Relaxed structures: Im-3m Na(111) on P63/mcm Ti5Si3(10-10)

5 cells of Na(111) on 4 of Ti5Si3(10-10), with [1-21] along [0001]; the film is strained by +0.6% and −0.4% in the plane and +0.2% along its normal. The learned potential PET-MAD placed the film on the substrate, for up to three pairs of terminations. DFT then relaxed up to 6 Å on each side of the interface, with the rest of the substrate held and the rest of the film rigid, and the same atoms of each slab alone.

The interface (Na50Si48Ti80), relaxed in r2SCAN+rVV10:
178
Lattice="-10.207 0 0 -5.1035 -14.8799 0 0 0 38.4" pbc="T T F"
Si -14.034 -12.629 7.606
Si -8.931 -12.629 7.606
Si -11.484 -9.676 7.605
Si -6.381 -9.676 7.605
Si -8.931 -5.189 7.606
Si -3.827 -5.189 7.606
Si -6.381 -2.236 7.605
Si -1.277 -2.236 7.605
Ti -12.76 -14.871 7.976
Ti -10.207 -14.874 7.974
Ti -7.657 -14.871 7.976
Ti -5.103 -14.874 7.974
Ti -10.207 -7.434 7.974
Ti -7.657 -7.431 7.976
Ti -5.103 -7.434 7.974
Ti -2.553 -7.431 7.976
Ti -8.929 -10.199 8.448
Ti -3.825 -10.199 8.448
Ti -8.929 -2.759 8.448
Ti -3.825 -2.759 8.448
Ti -11.477 -12.103 8.463
Ti -6.374 -12.103 8.463
Ti -11.477 -4.663 8.463
Ti -6.374 -4.663 8.463
Si -11.481 -14.062 10.108
Si -6.377 -14.062 10.108
Ti -14.033 -12.982 10.143
Ti -8.93 -12.982 10.143
Ti -11.485 -9.336 10.143
Ti -6.382 -9.336 10.143
Si -8.933 -8.255 10.106
Si -3.829 -8.255 10.106
Si -11.481 -6.622 10.108
Si -6.377 -6.622 10.108
Ti -8.93 -5.542 10.143
Ti -3.826 -5.542 10.143
Ti -6.382 -1.896 10.143
Ti -1.278 -1.896 10.143
Si -8.933 -0.815 10.106
Si -3.829 -0.815 10.106
Ti -11.484 -12.087 11.723
Ti -6.38 -12.087 11.723
Ti -8.933 -10.233 11.72
Ti -3.83 -10.233 11.72
Ti -11.484 -4.647 11.723
Ti -6.381 -4.647 11.723
Ti -8.933 -2.793 11.72
Ti -3.83 -2.793 11.72
Ti -7.655 -7.439 12.25
Ti -2.552 -7.439 12.25
Ti -7.655 0.001 12.25
Ti -2.552 0.001 12.25
Ti -10.207 -7.44 12.251
Ti -5.103 -7.44 12.251
Ti -5.103 0 12.251
Ti 0.001 0 12.251
Si -14.035 -12.619 12.631
Si -8.931 -12.619 12.631
Si -11.483 -9.701 12.631
Si -6.379 -9.701 12.631
Si -8.931 -5.179 12.631
Si -3.828 -5.179 12.631
Si -6.379 -2.261 12.631
Si -1.276 -2.261 12.631
Si -11.483 -13.421 14.021
Si -6.379 -13.421 14.021
Si -8.931 -8.899 14.021
Si -3.828 -8.899 14.021
Si -11.483 -5.981 14.021
Si -6.379 -5.981 14.021
Si -8.931 -1.459 14.021
Si -3.828 -1.459 14.021
Ti -12.76 -11.161 14.399
Ti -10.207 -11.161 14.403
Ti -7.654 -11.16 14.402
Ti -5.105 -11.16 14.401
Ti -10.207 -3.722 14.401
Ti -7.655 -3.721 14.398
Ti -5.104 -3.721 14.403
Ti -2.551 -3.721 14.399
Ti -8.93 -13.952 14.949
Ti -14.036 -13.95 14.947
Ti -11.483 -8.367 14.925
Ti -6.38 -8.368 14.927
Ti -8.931 -6.512 14.948
Ti -3.827 -6.513 14.946
Ti -6.381 -0.927 14.928
Ti -1.276 -0.928 14.928
Ti -11.48 -13.02 16.535
Ti -6.377 -13.021 16.535
Si -11.49 -10.358 16.544
Ti -8.934 -9.28 16.534
Ti -3.831 -9.271 16.542
Ti -11.478 -5.584 16.536
Ti -6.374 -5.586 16.529
Si -6.389 -2.92 16.547
Si -1.275 -2.924 16.548
Ti -8.933 -1.84 16.542
Ti -3.835 -1.845 16.537
Si -14.04 -11.938 16.556
Si -8.925 -11.946 16.558
Si -6.375 -10.358 16.554
Si -8.926 -4.504 16.556
Si -3.823 -4.509 16.553
Ti -11.481 -8.318 18.014
Ti -6.381 -8.32 18.045
Ti -6.378 -0.881 18.035
Ti -1.277 -0.884 18.021
Ti -14.033 -13.937 18.091
Ti -8.93 -13.932 18.118
Ti -8.93 -6.483 18.122
Ti -3.824 -6.483 18.126
Ti -12.773 -11.127 18.699
Ti -10.201 -11.123 18.691
Ti -7.646 -11.135 18.717
Ti -5.104 -11.136 18.727
Ti -10.195 -3.691 18.712
Ti -7.659 -3.695 18.712
Ti -5.109 -3.701 18.689
Ti -2.553 -3.698 18.703
Si -11.482 -13.362 19.076
Si -6.38 -13.393 19.069
Si -8.923 -8.883 19.058
Si -3.833 -8.884 19.081
Si -11.477 -5.928 19.078
Si -6.381 -5.932 19.069
Si -3.835 -1.46 19.071
Si -8.922 -1.45 19.083
Na -11.532 -8.382 20.918
Na -1.277 -1.169 20.939
Na -6.335 -8.52 21.03
Na -6.368 -1.022 20.976
Na -14.006 -13.833 21.106
Na -8.972 -13.864 21.176
Na -8.695 -6.175 21.171
Na -4.066 -6.234 21.159
Na -6.411 -12.28 21.831
Na -11.494 -11.921 21.766
Na -8.938 -10.043 21.827
Na -4.085 -2.899 21.838
Na -11.51 -4.698 21.926
Na -8.692 -2.737 22.028
Na -3.799 -10.104 22.084
Na -6.429 -4.957 23.741
Na -11.445 -14.253 24.121
Na -11.172 -7.815 24.127
Na -1.341 -1.574 24.178
Na -6.528 -10.215 24.327
Na -14.831 -13.5 24.89
Na -4.438 -7.606 24.938
Na -9.917 -10.984 25.119
Na -9.754 -4.71 25.146
Na -4.695 -2.031 25.227
Na -8.075 -13.701 26.242
Na -13.178 -10.725 26.242
Na -8.075 -7.749 26.242
Na -2.971 -4.773 26.242
Na -8.075 -1.797 26.242
Na -11.48 -13.701 27.492
Na -6.377 -10.725 27.492
Na -11.48 -7.749 27.492
Na -6.377 -4.773 27.492
Na -1.273 -1.797 27.492
Na -14.885 -13.699 28.795
Na -9.781 -10.723 28.795
Na -4.678 -7.747 28.795
Na -9.781 -4.771 28.795
Na -4.678 -1.795 28.795
Na -8.08 -13.691 29.776
Na -13.184 -10.716 29.776
Na -8.08 -7.74 29.776
Na -2.977 -4.764 29.776
Na -8.08 -1.788 29.776
Na -11.487 -13.695 30.966
Na -6.384 -10.719 30.966
Na -11.487 -7.743 30.966
Na -6.384 -4.767 30.966
Na -1.28 -1.791 30.966

The strained slab of Im-3m Na(111) alone (Na50), relaxed in r2SCAN+rVV10:
50
Lattice="-10.207 0 0 -5.1035 -14.8799 0 0 0 24" pbc="T T F"
Na -11.447 -13.713 6.72
Na -6.355 -10.714 6.729
Na -11.422 -7.761 6.733
Na -6.365 -4.766 6.733
Na -1.226 -1.777 6.732
Na -14.863 -13.679 7.997
Na -9.758 -10.739 8.002
Na -4.654 -7.741 7.979
Na -9.769 -4.764 7.999
Na -4.652 -1.803 7.99
Na -8.069 -13.708 8.904
Na -13.171 -10.717 8.897
Na -8.068 -7.748 8.897
Na -2.967 -4.777 8.898
Na -8.068 -1.789 8.893
Na -11.477 -13.701 10.233
Na -6.373 -10.725 10.232
Na -11.476 -7.749 10.237
Na -6.375 -4.773 10.233
Na -1.268 -1.801 10.236
Na -14.886 -13.707 11.525
Na -9.781 -10.728 11.523
Na -4.678 -7.752 11.514
Na -9.782 -4.776 11.524
Na -4.678 -1.8 11.519
Na -8.088 -13.704 12.555
Na -13.191 -10.728 12.555
Na -8.088 -7.752 12.555
Na -2.984 -4.776 12.555
Na -8.088 -1.8 12.555
Na -11.493 -13.703 13.806
Na -6.39 -10.727 13.806
Na -11.493 -7.751 13.806
Na -6.39 -4.775 13.806
Na -1.286 -1.799 13.806
Na -14.898 -13.701 15.108
Na -9.794 -10.725 15.108
Na -4.691 -7.749 15.108
Na -9.794 -4.773 15.108
Na -4.691 -1.797 15.108
Na -8.093 -13.694 16.089
Na -13.197 -10.718 16.089
Na -8.093 -7.742 16.089
Na -2.99 -4.766 16.089
Na -8.093 -1.79 16.089
Na -11.501 -13.697 17.28
Na -6.397 -10.721 17.28
Na -11.501 -7.746 17.28
Na -6.397 -4.77 17.28
Na -1.294 -1.794 17.28

The interface (Na50Si48Ti80), relaxed in r2SCAN+rVV10:
178
Lattice="-10.207 0 0 -5.1035 -14.8799 0 0 0 38.4" pbc="T T F"
Si -14.046 -11.964 7.623
Si -8.942 -11.964 7.623
Si -11.473 -10.35 7.624
Si -6.37 -10.35 7.624
Si -8.942 -4.524 7.623
Si -3.839 -4.524 7.623
Si -6.37 -2.911 7.624
Si -1.266 -2.911 7.624
Ti -11.491 -12.963 7.726
Ti -6.388 -12.963 7.726
Ti -8.926 -9.351 7.726
Ti -3.823 -9.351 7.726
Ti -11.491 -5.523 7.726
Ti -6.388 -5.523 7.726
Ti -8.926 -1.911 7.726
Ti -3.823 -1.911 7.726
Ti -14.036 -13.936 9.206
Ti -8.932 -13.936 9.206
Ti -11.482 -8.384 9.206
Ti -6.378 -8.384 9.206
Ti -8.932 -6.496 9.206
Ti -3.829 -6.496 9.206
Ti -6.378 -0.944 9.206
Ti -1.275 -0.944 9.206
Ti -12.758 -11.159 9.767
Ti -10.207 -11.16 9.775
Ti -7.655 -11.159 9.767
Ti -5.104 -11.16 9.775
Ti -10.207 -3.72 9.775
Ti -7.655 -3.719 9.767
Ti -5.104 -3.72 9.775
Ti -2.551 -3.719 9.767
Si -11.485 -13.431 10.156
Si -6.381 -13.431 10.156
Si -8.931 -8.889 10.155
Si -3.827 -8.889 10.155
Si -11.485 -5.991 10.156
Si -6.381 -5.991 10.156
Si -8.931 -1.449 10.155
Si -3.827 -1.449 10.155
Si -14.032 -12.626 11.531
Si -8.929 -12.626 11.531
Si -11.482 -9.695 11.533
Si -6.379 -9.695 11.533
Si -8.929 -5.186 11.531
Si -3.825 -5.186 11.531
Si -6.379 -2.255 11.533
Si -1.275 -2.255 11.533
Ti -10.207 -7.44 11.924
Ti -7.655 -7.44 11.923
Ti -5.104 -7.44 11.924
Ti -2.551 -7.44 11.923
Ti -7.655 0 11.923
Ti -5.104 0 11.924
Ti -2.551 0 11.923
Ti 0 0 11.924
Ti -11.483 -12.09 12.44
Ti -6.379 -12.09 12.44
Ti -8.931 -10.23 12.44
Ti -3.828 -10.23 12.44
Ti -11.483 -4.65 12.44
Ti -6.379 -4.65 12.44
Ti -8.931 -2.79 12.44
Ti -3.828 -2.79 12.44
Ti -3.824 -5.583 14.043
Ti -6.385 -1.859 14.047
Si -11.484 -14.079 14.055
Si -6.382 -14.077 14.062
Ti -14.039 -13.015 14.057
Ti -8.934 -13.016 14.053
Ti -11.482 -9.305 14.055
Ti -6.376 -9.306 14.063
Si -8.922 -8.241 14.063
Si -3.833 -8.242 14.057
Si -11.483 -6.643 14.056
Si -6.387 -6.642 14.063
Ti -8.935 -5.58 14.057
Ti -1.275 -1.862 14.058
Si -8.933 -0.797 14.058
Si -3.823 -0.797 14.056
Ti -11.499 -12.096 15.645
Ti -3.823 -10.236 15.635
Ti -11.478 -4.661 15.644
Ti -8.945 -2.793 15.636
Ti -3.838 -2.788 15.635
Ti -6.396 -12.108 15.681
Ti -8.925 -10.222 15.662
Ti -6.378 -4.665 15.669
Ti -12.76 -14.863 16.218
Ti -7.65 -14.867 16.227
Ti -12.762 -7.454 16.213
Ti -10.21 -7.443 16.214
Ti -7.658 -7.44 16.246
Ti -5.111 -7.425 16.224
Ti -5.102 -0.017 16.211
Ti -0.002 -0.005 16.223
Si -3.795 -5.158 16.528
Si -6.418 -2.273 16.54
Si -14.046 -12.591 16.563
Si -8.978 -12.601 16.552
Si -11.484 -9.732 16.558
Si -6.347 -9.72 16.572
Si -8.946 -5.157 16.56
Si -1.287 -2.295 16.562
Si -11.442 -13.414 17.98
Si -8.953 -8.895 18.012
Si -3.864 -8.926 17.964
Si -11.484 -5.992 17.992
Si -8.916 -1.474 17.962
Si -3.812 -1.465 17.98
Si -6.359 -13.445 18.07
Si -6.378 -5.979 18.073
Ti -5.095 -3.705 18.23
Ti -7.663 -11.172 18.293
Ti -7.66 -3.721 18.335
Ti -12.762 -11.171 18.375
Ti -5.108 -11.179 18.403
Ti -10.207 -11.142 18.368
Ti -10.214 -3.731 18.391
Ti -2.554 -3.742 18.392
Ti -14.001 -13.91 18.748
Ti -3.822 -6.48 18.706
Ti -8.894 -13.907 18.755
Ti -11.531 -8.44 18.756
Ti -6.409 -8.431 18.8
Ti -8.942 -6.448 18.774
Ti -6.367 -0.977 18.765
Ti -1.272 -1.026 18.765
Na -11.086 -13.056 20.912
Na -3.894 -9.025 20.935
Na -3.994 -1.742 20.906
Na -8.906 -1.537 20.883
Na -9.163 -8.879 20.963
Na -5.267 -4.953 21.022
Na -11.778 -6.107 21.069
Na -6.817 -14.145 21.416
Na -7.041 -11.006 21.426
Na -8.444 -4.683 21.5
Na -14.113 -12.509 21.656
Na -1.372 -3.082 22.015
Na -6.504 -7.513 22.532
Na -11.547 -10.054 22.556
Na -6.431 -0.956 22.802
Na -9.337 -12.844 23.797
Na -9.836 -6.83 23.948
Na -4.62 -3.947 24.095
Na -9.85 -0.539 24.051
Na -4.816 -10.217 24.172
Na -3.087 -7.061 24.638
Na -8.123 -3.772 25.007
Na -3.012 -0.962 25.021
Na -12.835 -12.807 25.089
Na -8.192 -9.785 25.081
Na -6.377 -12.805 26.235
Na -11.48 -9.829 26.235
Na -6.377 -6.853 26.235
Na -11.48 -3.877 26.235
Na -6.377 -0.901 26.235
Na -9.782 -12.804 27.486
Na -4.678 -9.828 27.486
Na -9.782 -6.852 27.486
Na -4.678 -3.876 27.486
Na -9.782 -0.9 27.486
Na -13.187 -12.802 28.788
Na -8.083 -9.826 28.788
Na -2.979 -6.85 28.788
Na -8.083 -3.874 28.788
Na -2.979 -0.898 28.788
Na -6.382 -12.795 29.769
Na -11.486 -9.819 29.769
Na -6.382 -6.843 29.769
Na -11.486 -3.867 29.769
Na -6.382 -0.891 29.769
Na -9.789 -12.798 30.96
Na -4.686 -9.822 30.96
Na -9.789 -6.846 30.96
Na -4.686 -3.87 30.96
Na -9.789 -0.894 30.96

The interface (Na50Si48Ti80), relaxed in r2SCAN+rVV10:
178
Lattice="-10.207 0 0 -5.1035 -14.8799 0 0 0 38.4" pbc="T T F"
Ti -14.034 -13.869 7.675
Ti -8.931 -13.869 7.675
Ti -11.485 -8.446 7.675
Ti -6.381 -8.446 7.675
Ti -8.931 -6.429 7.675
Ti -3.827 -6.429 7.675
Ti -6.381 -1.006 7.675
Ti -1.278 -1.006 7.675
Ti -12.762 -11.158 8.101
Ti -10.205 -11.16 8.103
Ti -7.658 -11.158 8.101
Ti -5.101 -11.16 8.103
Ti -10.205 -3.72 8.103
Ti -7.658 -3.718 8.101
Ti -5.101 -3.72 8.103
Ti -2.555 -3.718 8.101
Si -11.482 -13.427 8.32
Si -6.378 -13.427 8.32
Si -8.932 -8.892 8.324
Si -3.828 -8.892 8.324
Si -11.482 -5.987 8.32
Si -6.378 -5.987 8.32
Si -8.932 -1.452 8.324
Si -3.828 -1.452 8.324
Si -14.032 -12.595 9.866
Si -8.929 -12.595 9.866
Si -11.482 -9.725 9.865
Si -6.378 -9.725 9.865
Si -8.929 -5.155 9.866
Si -3.825 -5.155 9.866
Si -6.378 -2.285 9.865
Si -1.275 -2.285 9.865
Ti -10.207 -7.439 10.163
Ti -7.655 -7.44 10.162
Ti -5.104 -7.439 10.163
Ti -2.551 -7.44 10.162
Ti -7.655 0 10.162
Ti -5.104 0.001 10.163
Ti -2.551 0 10.162
Ti 0 0.001 10.163
Ti -11.483 -12.099 10.747
Ti -6.379 -12.099 10.747
Ti -8.932 -10.222 10.747
Ti -3.828 -10.222 10.747
Ti -11.483 -4.659 10.747
Ti -6.379 -4.659 10.747
Ti -8.931 -2.782 10.747
Ti -3.828 -2.782 10.747
Si -11.483 -14.078 12.333
Si -6.379 -14.078 12.333
Ti -14.035 -13.02 12.333
Ti -8.931 -13.02 12.333
Ti -11.483 -9.3 12.333
Ti -6.379 -9.3 12.333
Si -8.931 -8.242 12.333
Si -3.828 -8.242 12.333
Si -11.483 -6.638 12.333
Si -6.379 -6.638 12.333
Ti -8.931 -5.58 12.333
Ti -3.828 -5.58 12.333
Ti -6.379 -1.86 12.333
Ti -1.276 -1.86 12.333
Si -8.931 -0.802 12.333
Si -3.828 -0.802 12.333
Ti -11.48 -12.08 13.925
Ti -8.929 -10.238 13.934
Ti -3.833 -10.24 13.931
Ti -11.476 -4.639 13.928
Ti -6.367 -4.639 13.924
Ti -8.941 -2.796 13.93
Ti -6.376 -12.091 13.951
Ti -3.838 -2.787 13.952
Ti -12.757 -14.872 14.454
Ti -7.649 -14.87 14.472
Ti -10.211 -7.432 14.466
Ti -7.655 -7.447 14.452
Ti -5.107 -7.433 14.47
Ti -2.558 -7.449 14.451
Ti -5.094 -0.012 14.476
Ti -0.002 0 14.48
Si -14.033 -12.622 14.872
Si -8.924 -12.625 14.873
Si -11.491 -9.694 14.856
Si -6.374 -9.704 14.87
Si -8.904 -5.186 14.858
Si -3.799 -5.183 14.871
Si -6.409 -2.256 14.86
Si -1.304 -2.253 14.873
Si -11.473 -13.417 16.194
Si -8.929 -8.885 16.209
Si -3.831 -8.902 16.211
Si -11.525 -5.988 16.203
Si -6.41 -5.976 16.206
Si -8.909 -1.455 16.212
Si -6.383 -13.429 16.262
Si -3.782 -1.438 16.26
Ti -12.757 -11.159 16.638
Ti -10.201 -11.15 16.593
Ti -10.213 -3.728 16.57
Ti -5.098 -3.714 16.59
Ti -7.651 -11.152 16.677
Ti -5.105 -11.163 16.671
Ti -7.66 -3.717 16.665
Ti -2.552 -3.724 16.714
Ti -14.02 -13.964 17.204
Ti -8.927 -13.92 17.241
Ti -11.486 -8.372 17.189
Ti -6.388 -8.348 17.171
Ti -8.973 -6.504 17.198
Ti -3.864 -6.539 17.2
Ti -6.345 -0.91 17.18
Ti -1.237 -0.936 17.221
Ti -11.493 -13.059 18.623
Ti -3.789 -9.341 18.649
Ti -11.572 -5.597 18.633
Ti -6.518 -5.506 18.635
Ti -6.362 -12.895 18.713
Si -11.404 -10.421 18.747
Ti -8.928 -9.227 18.656
Si -6.28 -2.924 18.746
Ti -3.736 -1.952 18.709
Ti -8.814 -1.843 18.651
Si -13.975 -11.971 18.801
Si -9.052 -11.838 18.81
Si -6.386 -10.285 18.817
Si -3.997 -4.567 18.805
Si -9.099 -4.457 18.779
Si -1.054 -2.978 18.803
Na -6.05 -7.92 20.524
Na -6.273 -0.794 20.645
Na -11.655 -8.263 20.736
Na -1.14 -0.805 20.719
Na -8.832 -13.859 20.815
Na -9.041 -6.548 20.851
Na -13.966 -13.945 21.07
Na -2.374 -4.049 21.23
Na -11.39 -11.64 21.464
Na -4.832 -10.885 21.476
Na -5.704 -4.097 21.497
Na -9.106 -3.343 21.715
Na -8.254 -10.371 21.776
Na -3.72 -6.971 22.63
Na -3.664 -1.479 22.981
Na -6.707 -13.135 23.66
Na -7.093 -6.81 23.78
Na -7.175 -1.063 23.906
Na -12.514 -10.082 24.082
Na -1.578 -4.413 24.23
Na -10.38 -7.442 24.544
Na -10.292 -13.029 24.732
Na -10.488 -1.215 24.85
Na -5.566 -9.904 24.988
Na -5.23 -4.088 25.084
Na -13.833 -13.041 26.182
Na -8.729 -10.065 26.182
Na -3.626 -7.089 26.182
Na -8.729 -4.113 26.182
Na -3.626 -1.137 26.182
Na -7.031 -13.04 27.433
Na -12.135 -10.064 27.433
Na -7.031 -7.088 27.433
Na -1.928 -4.112 27.433
Na -7.031 -1.136 27.433
Na -10.436 -13.038 28.735
Na -5.332 -10.062 28.735
Na -10.436 -7.086 28.735
Na -5.332 -4.11 28.735
Na -10.436 -1.134 28.735
Na -13.838 -13.031 29.715
Na -8.735 -10.055 29.715
Na -3.631 -7.079 29.715
Na -8.735 -4.103 29.715
Na -3.631 -1.127 29.715
Na -7.038 -13.035 30.906
Na -12.142 -10.059 30.906
Na -7.038 -7.083 30.906
Na -1.935 -4.106 30.906
Na -7.038 -1.131 30.906
